Relaxed crystal structures

Zr2ON2 (P-3m1), relaxed in r2SCAN:
{"group": "P-3m1", "cell": {"a": 3.534, "c": 5.595}, "sites": [["Zr", "2d", "1/3", "2/3", 0.2631], ["N", "2d", "1/3", "2/3", 0.6535], ["O", "1a", 0, 0, 0]]}

Zr5O4N4 (F-43m), relaxed in r2SCAN:
{"group": "F-43m", "cell": {"a": 9.139}, "sites": [["Zr", "4a", 0, 0, 0], ["Zr", "16e", 0.3757, 0.3757, 0.3757], ["N", "16e", 0.1333, 0.1333, 0.1333], ["O", "16e", 0.6052, 0.6052, 0.6052]]}

Zr23O4N28 (C2/m), relaxed in r2SCAN:
{"group": "C2/m", "cell": {"a": 12.824, "b": 13.018, "c": 9.086, "beta": 90.81}, "sites": [["Zr", "2b", 0, 0.5, 0], ["Zr", "4f", 0.25, 0.25, 0.5], ["Zr", "4i", 0.2434, 0, -0.0033], ["Zr", "4h", 0, 0.2533, 0.5], ["Zr", "8j", 0.1133, 0.1219, 0.2484], ["Zr", "8j", 0.6268, 0.1248, 0.2495], ["Zr", "4i", 0.3728, 0, 0.3714], ["Zr", "4i", 0.8751, 0, 0.3886], ["Zr", "8j", 0.6304, 0.245, 0.8746], ["N", "4i", 0.2352, 0, 0.238], ["N", "4i", 0.7458, 0, 0.2413], ["N", "8j", 0.4942, 0.2478, 0.7461], ["N", "4i", 0.0065, 0, 0.2667], ["N", "4i", 0.5079, 0, 0.2423], ["N", "8j", 0.2599, 0.2499, 0.7423], ["O", "8j", 0.1378, 0.1301, 0.0097], ["N", "8j", 0.6284, 0.1134, 0.0072], ["N", "8j", 0.3763, 0.3625, 0.5127], ["N", "8j", 0.3739, 0.1308, 0.5071]]}

Zr23O4N28 (P-43m), no spin, relaxed in r2SCAN:
{"group": "P-43m", "cell": {"a": 9.151}, "sites": [["Zr", "3c", 0, 0.5, 0.5], ["Zr", "4e", 0.7513, 0.7513, 0.7513], ["Zr", "4e", 0.3756, 0.3756, 0.3756], ["Zr", "12i", 0.8738, 0.8738, 0.3763], ["O", "4e", 0.1497, 0.1497, 0.1497], ["N", "12i", 0.6318, 0.6318, 0.1333], ["N", "4e", 0.6175, 0.6175, 0.6175], ["N", "12i", 0.1159, 0.1159, 0.6186]]}

Zr2ON2 (Fddd), no spin, relaxed in r2SCAN:
{"group": "Fddd", "origin": 2, "cell": {"a": 9.113, "b": 6.435, "c": 19.152}, "sites": [["Zr", "16g", 0.125, 0.125, 0.0336], ["Zr", "16g", 0.125, 0.125, 0.3837], ["O", "16f", 0.125, 0.3436, 0.125], ["N", "32h", 0.357, 0.1481, 0.0492]]}

Zr2ON2 (Pnma), relaxed in PBEsol:
{"group": "Pbnm", "cell": {"a": 8.402, "b": 8.469, "c": 3.107}, "sites": [["Zr", "4c", 0.3213, 0.9948, 0.25], ["Zr", "4c", 0.5013, 0.3181, 0.25], ["N", "4c", 0.8669, 0.0475, 0.25], ["N", "4c", 0.5559, 0.8752, 0.25], ["O", "4c", 0.1911, 0.2268, 0.25]]}

Zr3N4 (R-3m), relaxed in PBEsol:
{"group": "R-3m", "cell": {"a": 3.416, "c": 25.01}, "sites": [["Zr", "3a", 0, 0, 0], ["Zr", "6c", 0, 0, 0.2224], ["N", "6c", 0, 0, 0.1322], ["N", "6c", 0, 0, 0.3784]]}

Zr3N4 (R-3m), relaxed in r2SCAN:
{"group": "R-3m", "cell": {"a": 3.433, "c": 25.363}, "sites": [["Zr", "3a", 0, 0, 0], ["Zr", "6c", 0, 0, 0.2219], ["N", "6c", 0, 0, 0.1321], ["N", "6c", 0, 0, 0.3782]]}

Zr3N4 (R-3m), relaxed in PBEsol:
{"group": "R-3m", "cell": {"a": 3.501, "c": 26.965}, "sites": [["Zr", "3a", 0, 0, 0], ["Zr", "6c", 0, 0, 0.22], ["N", "6c", 0, 0, 0.1288], ["N", "6c", 0, 0, 0.296]]}

Zr3N4 (R3m), relaxed in PBEsol:
{"group": "R3m", "cell": {"a": 3.441, "c": 26.208}, "sites": [["Zr", "3a", 0, 0, 0], ["Zr", "3a", 0, 0, 0.4388], ["Zr", "3a", 0, 0, 0.2134], ["N", "3a", 0, 0, 0.7118], ["N", "3a", 0, 0, 0.127], ["N", "3a", 0, 0, 0.5314], ["N", "3a", 0, 0, 0.2949]]}

Zr2ON2 (C2/c), relaxed in PBEsol:
{"group": "C2/c", "cell": {"a": 9.648, "b": 5.42, "c": 5.711, "beta": 122.52}, "sites": [["Zr", "8f", 0.6133, 0.24, 0.0763], ["O", "4e", 0, 0.946, 0.25], ["N", "8f", 0.3511, 0.111, 0.7531]]}

Zr8ON10 (R-3m), relaxed in r2SCAN:
{"group": "R-3m", "cell": {"a": 3.456, "c": 67.651}, "sites": [["O", "3a", 0, 0, 0], ["Zr", "6c", 0, 0, 0.6889], ["Zr", "6c", 0, 0, 0.3963], ["Zr", "6c", 0, 0, 0.7712], ["Zr", "6c", 0, 0, 0.1462], ["N", "6c", 0, 0, 0.363], ["N", "6c", 0, 0, 0.7221], ["N", "6c", 0, 0, 0.0879], ["N", "6c", 0, 0, 0.4546], ["N", "6c", 0, 0, 0.8204]]}
